Relaxed structures: Fm-3m PbS(110) on Pbam Bi2Al4O9(100)

2 cells of PbS(110) on 1 of Bi2Al4O9(100), with [001] along [001]; the film is strained by −3.6% and −4.5% in the plane and +3.6% along its normal. The learned potential PET-MAD placed the film on the substrate, for up to three pairs of terminations. DFT then relaxed up to 6 Å on each side of the interface, with the rest of the substrate held and the rest of the film rigid, and the same atoms of each slab alone.

The interface (20 Al, 10 Bi, 45 O, 22 Pb and 22 S atoms), relaxed in r2SCAN+rVV10:
119
Lattice="5.6766 0 0 0 8.1016 0 0 0 57.6" pbc="T T F"
Bi 0.001 1.064 6.948
O 0.001 7.503 8.161
O 1.371 1.789 8.272
O 4.304 1.779 8.276
O 2.837 7.452 8.362
Al 2.838 2.262 9.045
Al 1.436 7.83 9.326
Al 4.241 7.832 9.322
O 2.837 3.84 9.666
O 5.676 0.478 10.399
O 2.834 0.953 10.366
O 1.448 6.399 10.467
O 4.227 6.402 10.468
Al 2.839 5.299 10.591
Bi 0 2.693 10.717
Bi 5.676 6.749 11.992
Al 2.837 1.318 12.137
O 0 4.592 12.18
O 1.407 2.356 12.316
O 4.268 2.356 12.313
O 2.838 4.758 12.26
O 2.838 0 13.281
Al 1.477 4.051 13.281
Al 4.199 4.051 13.281
O 2.838 3.345 14.338
O 1.421 5.721 14.254
O 4.256 5.721 14.254
O 0 3.496 14.382
Al 2.838 6.788 14.425
Bi 0 1.337 14.565
Bi 0 5.388 15.844
Al 2.838 2.737 15.983
O 0 7.547 16.027
O 2.838 7.396 16.071
O 1.421 1.67 16.155
O 4.256 1.67 16.155
Al 1.477 0 17.128
Al 4.199 0 17.128
O 2.838 4.051 17.128
O 1.421 6.432 18.102
O 4.256 6.432 18.102
O 0 0.554 18.23
O 2.838 0.706 18.186
Al 2.838 5.364 18.273
Bi 0 2.713 18.413
Bi 0 6.764 19.691
Al 2.838 1.313 19.831
O 0 4.605 19.874
O 2.838 4.757 19.918
O 1.421 2.381 20.002
O 4.256 2.381 20.002
O 2.838 0 20.976
Al 1.477 4.051 20.976
Al 4.199 4.051 20.976
O 1.409 5.733 21.943
O 2.839 3.358 22.017
O 4.267 5.733 21.957
O 5.675 3.507 22.081
Al 2.835 6.777 22.107
Bi 5.672 1.341 22.244
Bi 0.004 5.39 23.549
Al 2.842 2.747 23.662
O 4.226 1.629 23.767
O 1.441 1.659 23.769
O 0.016 7.593 23.77
O 2.832 7.159 23.87
O 2.847 4.168 24.697
Al 4.272 0.096 24.879
Al 1.399 0.175 24.888
Al 2.861 5.801 25.229
O 2.844 0.781 25.773
O 4.328 6.483 25.823
O 1.41 6.526 25.859
O 5.65 0.629 26.08
Pb 3.401 2.057 27.421
Bi 0.149 7.085 27.443
S 2.157 0.253 28.89
S 1.93 4.358 28.853
Pb 4.855 4.385 29.289
Pb 1.934 2.268 30.999
S 4.783 2.342 31.024
Pb 2.081 6.376 31.057
S 4.889 6.38 31.107
S 2 0.295 33.24
S 2.008 4.344 33.233
Pb 4.848 4.34 33.231
Pb 4.849 0.302 33.283
Pb 2.004 2.324 35.406
S 4.843 2.324 35.406
Pb 2.004 6.375 35.406
S 4.843 6.375 35.406
S 2.004 0.298 37.582
Pb 4.843 0.298 37.582
S 2.004 4.349 37.582
Pb 4.843 4.349 37.582
Pb 2.004 2.324 39.759
S 4.843 2.324 39.759
Pb 2.004 6.375 39.759
S 4.843 6.375 39.759
S 2.004 0.298 41.936
Pb 4.843 0.298 41.936
S 2.004 4.349 41.936
Pb 4.843 4.349 41.936
Pb 2.004 2.324 44.112
S 4.843 2.324 44.112
Pb 2.004 6.375 44.112
S 4.843 6.375 44.112
S 2.006 0.298 46.153
Pb 4.841 0.301 46.205
S 2.006 4.348 46.153
Pb 4.841 4.351 46.205
Pb 2.008 2.325 48.565
Pb 2.008 6.375 48.565
S 4.846 2.328 48.693
S 4.846 6.378 48.693
S 2.001 0.3 50.459
S 2.001 4.351 50.459
Pb 4.852 0.303 50.589
Pb 4.852 4.354 50.589

The strained slab of Fm-3m PbS(110) alone (22 Pb and 22 S atoms), relaxed in r2SCAN+rVV10:
44
Lattice="5.6766 0 0 0 8.1016 0 0 0 35.84" pbc="T T F"
Pb 4.864 0.317 7.09
Pb 4.927 4.37 7.09
S 2.042 0.316 7.216
S 2.02 4.365 7.216
S 4.872 2.344 8.986
S 4.879 6.395 8.986
Pb 2.035 2.342 9.111
Pb 2.042 6.391 9.113
S 2.042 0.316 11.518
Pb 4.88 0.318 11.478
S 2.036 4.364 11.521
Pb 4.872 4.369 11.478
Pb 2.037 2.341 13.567
S 4.875 2.341 13.567
Pb 2.037 6.392 13.567
S 4.875 6.392 13.567
S 2.037 0.316 15.744
Pb 4.875 0.316 15.744
S 2.037 4.367 15.744
Pb 4.875 4.367 15.744
Pb 2.037 2.341 17.921
S 4.875 2.341 17.921
Pb 2.037 6.392 17.921
S 4.875 6.392 17.921
S 2.037 0.316 20.097
Pb 4.875 0.316 20.097
S 2.037 4.367 20.097
Pb 4.875 4.367 20.097
Pb 2.037 2.341 22.274
S 4.875 2.341 22.274
Pb 2.037 6.392 22.274
S 4.875 6.392 22.274
S 2.038 0.315 24.315
S 2.038 4.366 24.315
Pb 4.874 0.318 24.367
Pb 4.874 4.369 24.367
Pb 2.041 2.342 26.727
Pb 2.041 6.393 26.727
S 4.878 2.345 26.855
S 4.878 6.396 26.855
S 2.034 0.318 28.621
S 2.034 4.369 28.621
Pb 4.884 0.321 28.75
Pb 4.884 4.371 28.75
